Relaxed point defects in ScBiSe3 (Pnma)

Each is one defect in a periodic cell, named by the atoms that it adds and removes. Nearby atoms may have rearranged, and its site needn't be the most stable one. Unless it was free, the lattice is the bulk crystal's, which may come from another functional.

Se in place of one Sc atom (Bi12Sc11Se37, charge +1), relaxed in r2SCAN+rVV10:
60
Lattice="9.794 0 0 0 11.9327 0 0 0 13.6045" pbc="T T T"
Se 6.492 0.996 0.38
Se 6.524 4.962 0.383
Se 6.536 8.958 0.392
Sc 1.584 5.006 0.455
Sc 1.581 8.918 0.457
Se 1.417 0.988 0.628
Se 0.105 6.962 1.547
Se 0.107 2.901 1.57
Se 0.103 11.014 1.576
Bi 4.566 2.999 2.043
Bi 4.57 10.925 2.045
Bi 4.554 6.962 2.15
Se 2.814 0.991 2.903
Se 2.818 4.969 2.884
Se 2.821 8.957 2.886
Se 7.798 0.998 3.937
Se 7.833 4.94 3.863
Se 7.833 8.988 3.868
Bi 9.528 6.965 4.695
Bi 9.517 2.969 4.83
Bi 9.518 10.965 4.836
Se 4.989 2.978 5.207
Se 5.018 6.959 5.204
Se 4.994 10.943 5.207
Sc 6.47 4.962 6.241
Sc 6.468 8.957 6.246
Sc 6.439 0.996 6.277
Se 1.643 0.993 6.44
Se 1.654 4.973 6.419
Se 1.654 8.946 6.42
Se 8.167 2.987 7.231
Se 8.189 6.961 7.155
Se 8.164 10.939 7.234
Sc 3.386 2.993 7.318
Sc 3.385 6.962 7.31
Sc 3.389 10.926 7.316
Se 4.848 4.976 8.35
Se 4.815 0.996 8.373
Se 4.847 8.945 8.352
Bi 0.379 0.989 8.934
Bi 0.34 4.977 8.897
Bi 0.343 8.933 8.906
Se 2.081 2.998 9.717
Se 2.082 6.955 9.706
Se 2.086 10.919 9.714
Se 6.94 2.958 10.692
Se 6.956 6.964 10.696
Se 6.932 10.964 10.688
Bi 5.164 0.999 11.498
Bi 5.22 4.974 11.47
Bi 5.217 8.954 11.491
Se 9.689 4.963 12.027
Se 9.693 8.966 12.021
Se 9.711 0.997 12.074
Sc 8.202 2.998 13.065
Sc 8.264 6.96 13.084
Sc 8.203 10.93 13.053
Se 3.25 3.01 13.194
Se 3.29 6.963 13.197
Se 3.254 10.909 13.193

Se in place of one Sc atom (Bi12Sc11Se37, charge -1), loosely relaxed in r2SCAN+rVV10:
60
Lattice="9.794 0 0 0 11.9327 0 0 0 13.6045" pbc="T T T"
Se 6.559 1.045 0.391
Sc 1.682 5.036 0.434
Se 6.67 5.084 0.361
Se 6.547 8.966 0.365
Sc 1.55 8.931 0.573
Se 1.418 1.278 0.667
Se 0.118 3.087 1.583
Se 0.138 6.853 1.559
Se 9.678 10.526 1.704
Bi 4.545 11.006 1.909
Bi 4.704 3.078 1.985
Bi 4.645 7.018 2.135
Se 2.868 1.14 2.798
Se 2.926 4.998 2.858
Se 2.911 8.988 2.91
Se 7.725 0.955 3.912
Se 7.746 4.884 3.912
Se 7.627 8.846 3.971
Bi 9.425 10.837 4.587
Bi 9.439 6.911 4.718
Bi 9.469 2.899 4.825
Se 4.962 2.919 5.222
Se 4.965 6.921 5.245
Se 4.943 10.905 5.237
Sc 6.4 0.915 6.312
Sc 6.383 4.917 6.295
Se 1.573 0.953 6.431
Se 1.585 4.923 6.409
Se 1.572 8.901 6.418
Sc 6.39 8.942 6.362
Se 8.111 2.938 7.231
Se 8.132 6.901 7.194
Se 8.128 10.889 7.201
Sc 3.33 2.942 7.299
Sc 3.304 6.923 7.299
Sc 3.305 10.908 7.294
Se 4.753 0.955 8.393
Se 4.757 4.944 8.374
Se 4.724 8.913 8.396
Bi 0.273 4.932 8.942
Bi 0.234 8.906 8.921
Bi 0.281 0.947 8.979
Se 2.033 2.943 9.696
Se 2.008 6.926 9.688
Se 2.012 10.891 9.689
Se 7.106 7.085 10.647
Se 6.924 3.015 10.691
Se 6.982 10.999 10.739
Bi 5.191 1.02 11.541
Bi 5.28 8.975 11.476
Bi 5.245 5.047 11.562
Se 9.779 4.989 11.997
Se 0.004 9.03 12.038
Se 9.709 1.013 12.092
Sc 8.272 3.035 13.015
Sc 8.349 7.037 13.036
Se 3.579 3.26 13.051
Se 3.343 7.029 13.222
Se 3.226 10.942 13.151
Sc 8.295 10.926 13.167

Se in place of one Sc atom (Bi12Sc11Se37, charge -3), loosely relaxed in r2SCAN+rVV10:
60
Lattice="9.794 0 0 0 11.9327 0 0 0 13.6045" pbc="T T T"
Se 1.83 0.979 0.297
Se 6.559 5.088 0.311
Se 6.552 8.919 0.266
Se 6.525 1.049 0.389
Sc 1.519 4.974 0.57
Sc 1.534 8.991 0.672
Se 0.143 2.888 1.473
Se 0.049 6.956 1.566
Se 0.018 10.913 1.639
Bi 4.666 2.985 2.048
Bi 4.604 6.991 2.099
Bi 4.72 11.012 2.149
Se 2.898 4.974 2.916
Se 2.941 9.003 2.978
Se 3.213 1.025 3.138
Se 7.743 4.929 3.912
Se 7.726 8.891 3.938
Se 7.718 0.958 3.955
Bi 9.495 2.933 4.639
Bi 9.507 10.889 4.604
Bi 9.509 6.925 4.696
Se 5.048 2.979 5.319
Se 5.009 6.938 5.252
Se 5.027 10.89 5.34
Se 1.688 0.979 6.322
Sc 6.462 8.929 6.348
Sc 6.448 0.955 6.389
Se 1.59 4.927 6.417
Sc 6.437 4.957 6.35
Se 1.566 8.915 6.437
Se 8.196 2.964 7.182
Se 8.223 6.923 7.152
Se 8.174 10.894 7.217
Sc 3.347 2.969 7.316
Sc 3.286 6.95 7.264
Sc 3.256 10.908 7.315
Se 4.755 0.964 8.409
Se 4.751 5.008 8.387
Se 4.748 8.904 8.351
Bi 0.263 0.936 8.908
Bi 0.284 4.914 8.969
Bi 0.112 8.859 9.118
Se 2.035 2.935 9.699
Se 2.009 6.931 9.693
Se 2.019 10.935 9.71
Se 7.509 7.203 10.399
Se 6.773 3.164 10.729
Se 6.885 10.908 10.724
Bi 5.37 8.627 11.26
Bi 5.194 1.02 11.473
Bi 4.983 5.115 11.584
Se 9.293 1.058 11.674
Se 9.775 4.985 12.026
Se 0.064 9.094 12.11
Sc 8.234 3.036 13.014
Sc 8.29 7.035 12.981
Se 3.319 3.01 13.141
Sc 8.27 11.008 13.077
Se 3.177 7.018 13.333
Se 3.302 10.991 13.304

Sc in place of one Se atom (Bi12Sc13Se35, charge +1), loosely relaxed in r2SCAN+rVV10:
60
Lattice="9.794 0 0 0 11.9327 0 0 0 13.6045" pbc="T T T"
Se 6.647 5.051 0.336
Se 6.641 8.874 0.329
Se 6.605 0.992 0.391
Sc 1.608 4.975 0.512
Sc 1.607 8.935 0.509
Sc 1.789 0.987 0.604
Se 0.119 6.955 1.54
Se 0.221 2.913 1.622
Se 0.222 10.999 1.616
Bi 4.463 2.932 2.04
Bi 4.461 10.983 2.041
Bi 4.58 6.961 2.113
Se 2.841 5 2.897
Se 2.839 8.918 2.897
Se 7.601 4.984 3.843
Se 7.618 8.947 3.833
Se 7.641 1.001 3.909
Sc 3.43 1.002 4.209
Bi 9.353 3.035 4.649
Bi 9.385 6.97 4.568
Bi 9.362 10.908 4.641
Se 4.888 2.921 5.206
Se 4.921 6.964 5.221
Se 4.886 11.006 5.202
Se 1.655 0.995 6.097
Sc 6.394 5.017 6.295
Sc 6.398 8.908 6.288
Sc 6.487 0.995 6.404
Se 1.538 4.965 6.397
Se 1.534 8.958 6.395
Se 8.099 6.964 7.123
Se 8.077 3.016 7.176
Se 8.08 10.909 7.165
Sc 3.247 2.987 7.337
Sc 3.257 6.962 7.276
Sc 3.249 10.939 7.335
Se 4.71 4.942 8.339
Se 4.721 8.981 8.333
Se 4.715 0.995 8.382
Bi 0.223 4.986 8.889
Bi 0.218 8.933 8.882
Bi 0.043 0.991 9.47
Se 1.923 2.945 9.668
Se 1.975 6.964 9.665
Se 1.922 10.972 9.668
Se 7.035 6.953 10.582
Se 7.067 2.962 10.71
Se 7.065 10.946 10.708
Bi 5.322 0.987 11.544
Bi 5.35 4.986 11.529
Bi 5.344 8.922 11.525
Se 0.008 4.928 12.029
Se 0.009 8.994 12.026
Se 0.015 1.002 12.197
Sc 8.342 6.961 12.996
Se 3.302 2.975 13.134
Se 3.303 10.939 13.131
Sc 8.284 3.05 13.166
Se 3.329 6.959 13.179
Sc 8.286 10.868 13.16

Sc in place of one Se atom (Bi12Sc13Se35, charge +3), loosely relaxed in r2SCAN+rVV10:
60
Lattice="9.794 0 0 0 11.9327 0 0 0 13.6045" pbc="T T T"
Sc 1.764 0.995 0.242
Se 6.617 0.999 0.35
Se 6.651 4.955 0.39
Se 6.645 8.954 0.385
Sc 1.733 5.047 0.5
Sc 1.732 8.857 0.513
Se 0.272 2.942 1.549
Se 0.222 6.95 1.584
Se 0.271 10.969 1.555
Sc 8.566 0.996 1.937
Bi 4.556 2.722 2.179
Bi 4.581 11.17 2.172
Bi 4.621 6.945 2.262
Se 2.894 4.862 2.92
Se 2.913 9.04 2.925
Se 7.806 4.9 3.917
Se 7.811 8.984 3.918
Se 7.79 0.978 4.281
Bi 9.467 6.941 4.694
Bi 9.606 3.11 5.047
Bi 9.608 10.783 5.035
Se 4.985 6.941 5.226
Se 4.97 2.895 5.282
Se 4.981 10.992 5.282
Sc 6.443 4.957 6.273
Sc 6.444 8.927 6.274
Se 1.656 0.973 6.431
Se 1.612 8.906 6.448
Sc 6.368 0.979 6.502
Se 1.612 4.975 6.452
Se 8.159 6.943 7.176
Sc 3.314 3.032 7.335
Se 8.135 2.999 7.329
Sc 3.405 6.941 7.337
Sc 3.319 10.847 7.328
Se 8.139 10.888 7.322
Se 4.814 4.962 8.383
Se 4.819 8.921 8.382
Se 4.691 0.973 8.475
Bi 0.373 0.973 8.975
Bi 0.328 4.984 8.984
Bi 0.326 8.891 8.976
Se 2.073 2.988 9.741
Se 2.11 6.939 9.707
Se 2.073 10.889 9.731
Se 7.014 2.976 10.637
Se 7.016 10.933 10.644
Se 7.088 6.958 10.686
Bi 5.213 0.988 11.238
Bi 5.343 5.003 11.507
Bi 5.332 8.914 11.505
Se 9.748 0.993 12.022
Se 0.064 5.005 12.042
Se 0.067 8.9 12.051
Sc 8.336 3.136 12.938
Sc 8.344 10.772 12.953
Sc 8.321 6.95 13.139
Se 3.418 2.976 13.214
Se 3.41 6.951 13.243
Se 3.414 10.934 13.222

Sc in place of one Se atom (Bi12Sc13Se35, charge +5), loosely relaxed in r2SCAN+rVV10:
60
Lattice="9.794 0 0 0 11.9327 0 0 0 13.6045" pbc="T T T"
Sc 1.693 1.009 0.034
Se 6.652 1.006 0.351
Se 6.58 4.931 0.382
Se 6.57 9.021 0.398
Sc 1.756 5.045 0.503
Sc 1.741 8.87 0.509
Se 0.395 2.84 1.559
Se 0.248 6.952 1.63
Se 0.409 11.093 1.562
Bi 4.941 10.733 1.896
Bi 4.984 3.22 1.951
Bi 4.666 6.977 2.219
Se 3.023 4.915 2.872
Se 3.015 9.023 2.877
Sc 0.576 1 3.368
Se 7.873 0.996 3.94
Se 7.674 4.995 3.872
Se 7.7 8.916 3.872
Bi 9.429 6.956 4.711
Se 4.956 2.947 5.129
Se 4.976 10.943 5.135
Bi 9.335 3.272 5.151
Bi 9.357 10.646 5.15
Se 4.859 6.954 5.269
Se 1.672 0.989 5.963
Sc 6.338 0.981 6.263
Sc 6.35 4.996 6.26
Sc 6.364 8.898 6.261
Se 1.54 4.975 6.452
Se 1.52 8.924 6.46
Sc 3.3 2.955 7.192
Se 8.09 6.945 7.18
Sc 3.309 10.943 7.177
Se 7.964 2.999 7.392
Sc 3.276 6.953 7.367
Se 7.973 10.913 7.384
Se 4.711 0.985 8.329
Se 4.713 4.942 8.369
Se 4.723 8.961 8.368
Bi 0.276 0.976 9.041
Bi 0.267 4.981 8.998
Bi 0.26 8.917 9.017
Se 2.042 2.952 9.62
Se 2.049 10.943 9.612
Se 2.017 6.954 9.761
Se 7.053 3.014 10.676
Se 7.061 10.923 10.685
Se 7.058 6.967 10.773
Bi 5.244 4.978 11.29
Bi 5.247 8.961 11.289
Bi 5.321 1 11.42
Se 9.659 0.993 11.863
Se 0 4.958 12.113
Se 9.783 8.97 12.121
Sc 8.296 3.004 13.093
Sc 8.294 10.927 13.112
Se 3.458 2.972 13.218
Se 3.433 6.968 13.233
Sc 8.417 6.951 13.178
Se 3.424 10.948 13.169

Sc in place of one Se atom (Bi12Sc13Se35, charge -1), loosely relaxed in r2SCAN+rVV10:
60
Lattice="9.794 0 0 0 11.9327 0 0 0 13.6045" pbc="T T T"
Bi 3.712 2.975 0.22
Se 6.62 5.082 0.433
Se 6.562 8.954 0.365
Se 6.642 0.887 0.468
Sc 1.597 8.948 0.584
Sc 1.552 0.775 0.848
Sc 1.548 5.192 0.841
Se 0.112 2.985 1.562
Se 9.751 7.083 1.607
Se 9.764 10.804 1.608
Bi 4.481 6.832 2.299
Bi 4.464 11.045 2.311
Se 2.838 8.938 3.021
Se 2.719 0.939 3.136
Se 2.726 5.015 3.127
Se 7.845 0.974 3.928
Se 7.838 4.994 3.925
Se 7.833 8.956 4
Bi 9.575 2.988 4.574
Bi 9.644 6.959 4.629
Bi 9.652 10.948 4.637
Se 5.126 2.988 5.143
Se 5.112 6.98 5.297
Se 5.114 10.924 5.299
Sc 6.511 1.046 6.318
Sc 6.51 4.935 6.319
Se 1.715 0.995 6.412
Se 1.724 4.976 6.4
Sc 6.545 8.954 6.362
Se 1.694 8.951 6.49
Sc 3.579 2.977 7.19
Se 8.284 2.989 7.174
Se 8.304 6.931 7.174
Se 8.301 10.974 7.173
Sc 3.428 6.96 7.345
Sc 3.425 10.946 7.349
Se 4.881 0.995 8.396
Se 4.877 4.97 8.396
Se 4.87 8.954 8.391
Bi 0.271 0.899 8.73
Bi 0.281 5.073 8.717
Bi 0.335 8.951 8.995
Se 2.099 2.984 9.475
Se 2.08 6.934 9.709
Se 2.071 10.972 9.714
Se 7.085 6.96 10.647
Se 7.121 10.922 10.648
Se 6.927 2.98 10.805
Bi 5.43 8.954 11.386
Bi 5.137 4.883 11.708
Bi 5.157 1.079 11.75
Sc 1.532 2.979 11.947
Se 9.779 0.997 12.118
Se 9.785 4.973 12.112
Se 0.053 8.942 12.056
Sc 8.223 7.06 13.051
Sc 8.229 10.837 13.059
Sc 8.082 2.986 13.247
Se 3.262 6.97 13.347
Se 3.255 10.924 13.346

Sc in place of one Se atom (Bi12Sc13Se35, charge -3), loosely relaxed in r2SCAN+rVV10:
60
Lattice="9.794 0 0 0 11.9327 0 0 0 13.6045" pbc="T T T"
Se 6.597 1.005 0.334
Se 6.623 5.056 0.345
Se 6.642 8.916 0.338
Sc 1.624 5.059 0.465
Sc 1.673 8.973 0.501
Sc 1.796 1.067 0.775
Se 0.127 3.048 1.489
Se 0.126 7.011 1.514
Se 0.177 10.982 1.53
Bi 4.425 2.91 2.13
Bi 4.698 11.113 2.247
Bi 4.652 7.003 2.333
Se 2.829 5.055 2.883
Se 2.883 8.984 2.899
Se 7.093 0.908 3.696
Se 7.514 4.908 3.818
Se 7.482 8.866 3.826
Bi 0.637 2.251 4.144
Sc 3.337 0.998 4.305
Bi 9.218 11.322 4.325
Bi 9.183 6.852 4.46
Se 4.81 2.962 5.26
Se 4.856 6.929 5.304
Se 4.769 10.9 5.334
Sc 6.488 4.921 6.243
Sc 6.495 1.026 6.335
Sc 6.392 8.931 6.253
Se 1.615 4.945 6.395
Se 1.592 8.97 6.394
Se 1.724 0.967 6.546
Se 8.085 6.944 7.138
Se 8.075 10.952 7.072
Se 8.067 2.961 7.168
Sc 3.229 6.958 7.371
Sc 3.301 3.003 7.455
Sc 3.286 10.899 7.475
Se 4.791 0.985 8.433
Se 4.772 4.984 8.384
Se 4.783 8.913 8.415
Bi 0.138 4.924 8.668
Bi 0.204 8.941 8.735
Bi 0.137 0.984 9.364
Se 1.907 3.005 9.744
Se 1.84 6.942 9.673
Se 1.923 10.896 9.782
Se 7.016 6.986 10.61
Se 6.983 2.983 10.677
Se 7.03 10.965 10.673
Bi 5.258 0.992 11.52
Bi 5.311 5.01 11.538
Bi 5.315 8.952 11.539
Se 9.781 4.969 12.022
Se 0.016 8.992 12.042
Se 0.029 1.029 12.179
Sc 8.325 6.982 13.014
Sc 8.241 3.066 13.066
Sc 8.287 10.894 13.081
Se 3.309 2.996 13.17
Se 3.384 7.002 13.223
Se 3.357 11.023 13.276

Sc in place of one Se atom (Bi12Sc13Se35, charge +2, atomic moments summing to 0.7 μB), loosely relaxed in r2SCAN+rVV10:
60
Lattice="9.794 0 0 0 11.9327 0 0 0 13.6045" pbc="T T T"
Se 6.59 0.997 0.37
Se 6.617 5.038 0.364
Se 6.607 8.886 0.356
Sc 1.669 0.99 0.483
Sc 1.609 4.986 0.521
Sc 1.608 8.931 0.525
Se 0.229 2.905 1.625
Se 0.137 6.957 1.578
Se 0.226 11.008 1.62
Bi 4.542 2.892 1.929
Bi 4.548 11.026 1.932
Bi 4.595 6.958 2.119
Se 2.888 4.938 2.877
Se 2.897 8.982 2.879
Se 7.62 8.947 3.845
Se 7.638 0.999 3.907
Se 7.603 4.983 3.855
Sc 3.452 1.001 4.258
Bi 9.384 6.968 4.599
Bi 9.344 3.03 4.664
Bi 9.355 10.913 4.662
Se 4.882 2.917 5.209
Se 4.914 6.96 5.237
Se 4.885 11.01 5.206
Se 1.67 0.995 6.11
Sc 6.396 5.021 6.304
Sc 6.4 8.899 6.295
Sc 6.505 0.996 6.407
Se 1.538 4.964 6.402
Se 1.534 8.956 6.399
Se 8.09 6.962 7.145
Se 8.082 3.017 7.185
Se 8.082 10.907 7.177
Sc 3.25 6.961 7.296
Sc 3.247 3.001 7.364
Sc 3.251 10.924 7.358
Se 4.727 8.976 8.348
Se 4.724 0.994 8.385
Se 4.717 4.947 8.356
Bi 0.229 4.99 8.89
Bi 0.227 8.928 8.885
Bi 0.05 0.99 9.383
Se 1.911 2.94 9.683
Se 1.973 6.962 9.688
Se 1.914 10.975 9.681
Se 7.045 6.956 10.626
Se 7.067 2.983 10.717
Se 7.064 10.929 10.717
Bi 5.316 0.989 11.469
Bi 5.337 4.994 11.511
Bi 5.327 8.919 11.505
Se 9.788 4.945 12.043
Se 9.79 8.98 12.046
Se 9.735 0.998 12.132
Sc 8.345 6.96 13.049
Se 3.279 2.96 13.107
Se 3.288 10.957 13.11
Sc 8.286 3.071 13.17
Se 3.326 6.957 13.196
Sc 8.283 10.848 13.172

Sc in place of one Se atom (Bi12Sc13Se35, charge +4, atomic moments summing to 0.6 μB), loosely relaxed in r2SCAN+rVV10:
60
Lattice="9.794 0 0 0 11.9327 0 0 0 13.6045" pbc="T T T"
Sc 1.735 0.999 0.067
Se 6.645 1.001 0.339
Se 6.588 4.922 0.411
Se 6.584 9.012 0.416
Sc 1.727 5.043 0.489
Sc 1.723 8.876 0.505
Se 0.388 2.838 1.561
Se 0.229 6.957 1.611
Se 0.395 11.087 1.568
Bi 4.742 2.975 1.977
Bi 4.75 10.944 1.959
Bi 4.657 6.962 2.192
Se 2.973 4.9 2.864
Se 2.982 9.027 2.874
Sc 0.646 0.998 3.362
Se 7.919 1 3.929
Se 7.689 4.995 3.875
Se 7.707 8.917 3.87
Bi 9.437 6.954 4.694
Se 4.976 2.954 5.127
Bi 9.365 3.277 5.135
Bi 9.378 10.644 5.133
Se 4.987 10.951 5.132
Se 4.86 6.956 5.251
Se 1.689 0.989 5.968
Sc 6.365 0.986 6.243
Sc 6.352 5.007 6.264
Sc 6.361 8.897 6.263
Se 1.552 4.987 6.454
Se 1.538 8.923 6.464
Sc 3.316 2.97 7.188
Se 8.104 6.952 7.17
Sc 3.324 10.935 7.18
Se 7.979 3.004 7.375
Sc 3.308 6.955 7.375
Se 7.985 10.912 7.365
Se 4.733 0.991 8.314
Se 4.726 4.935 8.373
Se 4.734 8.971 8.372
Bi 0.273 4.987 9.001
Bi 0.27 8.92 9.021
Bi 0.262 0.98 9.087
Se 2.041 2.952 9.609
Se 2.051 10.952 9.607
Se 2.025 6.956 9.761
Se 7.076 3.005 10.681
Se 7.088 6.965 10.735
Se 7.081 10.925 10.685
Bi 5.332 0.998 11.399
Bi 5.314 4.984 11.403
Bi 5.313 8.95 11.403
Se 9.689 0.997 11.902
Se 9.785 4.955 12.098
Se 9.787 8.975 12.106
Se 3.398 3.004 13.112
Sc 8.297 3.012 13.106
Se 3.398 10.924 13.107
Sc 8.298 10.914 13.118
Se 3.417 6.967 13.218
Sc 8.364 6.957 13.166

Sc in place of one Se atom (Bi12Sc13Se35, charge -2, atomic moments summing to 0.6 μB), loosely relaxed in r2SCAN+rVV10:
60
Lattice="9.794 0 0 0 11.9327 0 0 0 13.6045" pbc="T T T"
Se 6.577 5.06 0.32
Se 6.602 8.917 0.347
Se 6.581 1.031 0.365
Sc 1.598 5.067 0.433
Sc 1.586 8.974 0.497
Sc 1.778 1.041 0.868
Se 0.088 3.072 1.429
Se 0.087 6.995 1.505
Se 0.132 10.962 1.58
Bi 4.408 2.899 2.131
Bi 4.446 11.097 2.129
Bi 4.57 6.976 2.279
Se 2.751 5.042 2.891
Se 2.81 8.952 2.904
Se 7.496 4.953 3.79
Se 7.802 1.021 3.89
Se 7.628 8.894 3.86
Bi 0.412 2.474 4.076
Sc 3.22 0.993 4.261
Bi 9.283 6.746 4.507
Bi 9.403 10.873 4.56
Se 4.842 2.882 5.226
Se 4.897 11.039 5.238
Se 4.905 6.968 5.257
Sc 6.489 4.923 6.236
Sc 6.384 8.947 6.275
Sc 6.578 1.078 6.382
Se 1.625 4.945 6.39
Se 1.609 8.945 6.41
Se 1.68 0.955 6.452
Se 8.113 6.934 7.116
Se 8.12 10.901 7.126
Se 8.096 3.016 7.205
Sc 3.277 6.944 7.336
Sc 3.297 2.979 7.426
Sc 3.312 10.928 7.396
Se 4.768 4.962 8.342
Se 4.81 0.981 8.401
Se 4.782 8.94 8.383
Bi 0.183 4.926 8.711
Bi 0.256 8.939 8.812
Bi 0.153 0.982 9.461
Se 1.921 6.933 9.667
Se 1.984 10.908 9.748
Se 1.944 2.99 9.75
Se 6.972 6.988 10.613
Se 6.938 3.008 10.657
Se 7.009 10.977 10.706
Bi 5.236 1.021 11.544
Bi 5.245 5.025 11.531
Bi 5.288 8.966 11.538
Se 9.743 4.976 11.988
Se 9.761 9.004 12.017
Se 0.01 1.031 12.216
Sc 8.178 3.077 13.019
Sc 8.285 6.984 13.005
Sc 8.255 10.903 13.121
Se 3.265 2.979 13.184
Se 3.329 7.015 13.22
Se 3.249 11.031 13.204

Bi in place of one Se atom (Bi13Sc12Se35, charge -1), loosely relaxed in r2SCAN+rVV10:
60
Lattice="9.794 0 0 0 11.9327 0 0 0 13.6045" pbc="T T T"
Se 6.548 5.003 0.342
Sc 1.524 0.992 0.361
Se 6.539 0.994 0.419
Se 6.55 8.912 0.354
Sc 1.523 4.966 0.477
Sc 1.526 8.955 0.476
Se 0.063 3.004 1.53
Se 0.073 6.962 1.535
Se 0.065 10.91 1.531
Bi 4.568 6.959 2.079
Bi 4.488 2.966 2.216
Bi 4.508 10.958 2.238
Se 2.797 5.026 2.898
Se 2.812 8.9 2.894
Bi 2.505 0.993 3.138
Se 7.77 0.994 3.918
Se 7.772 4.978 3.895
Se 7.76 8.945 3.896
Bi 9.513 2.99 4.672
Bi 9.512 6.963 4.672
Bi 9.499 10.93 4.691
Se 5.033 6.957 5.214
Se 5.042 2.986 5.265
Se 5.042 10.936 5.271
Sc 6.477 0.999 6.335
Sc 6.483 4.982 6.3
Sc 6.476 8.935 6.301
Se 1.633 0.986 6.423
Se 1.642 4.96 6.406
Se 1.643 8.954 6.411
Se 8.211 2.986 7.2
Se 8.213 6.96 7.177
Se 8.2 10.932 7.207
Sc 3.367 2.982 7.324
Sc 3.369 6.96 7.275
Sc 3.368 10.934 7.329
Se 4.808 0.993 8.384
Se 4.816 4.977 8.353
Se 4.814 8.939 8.357
Bi 0.3 0.988 8.88
Bi 0.331 4.965 8.922
Bi 0.331 8.948 8.931
Se 2.052 2.972 9.703
Se 2.082 6.956 9.679
Se 2.055 10.94 9.708
Se 6.918 2.977 10.692
Se 6.944 6.957 10.655
Se 6.917 10.933 10.698
Bi 5.216 4.973 11.511
Bi 5.216 8.936 11.527
Bi 5.21 0.989 11.583
Se 9.624 0.994 11.976
Se 9.716 4.967 11.987
Se 9.714 8.957 11.986
Sc 8.25 6.959 13.044
Sc 8.229 2.989 13.08
Sc 8.231 10.934 13.08
Se 3.272 2.992 13.208
Se 3.262 6.96 13.2
Se 3.284 10.933 13.221
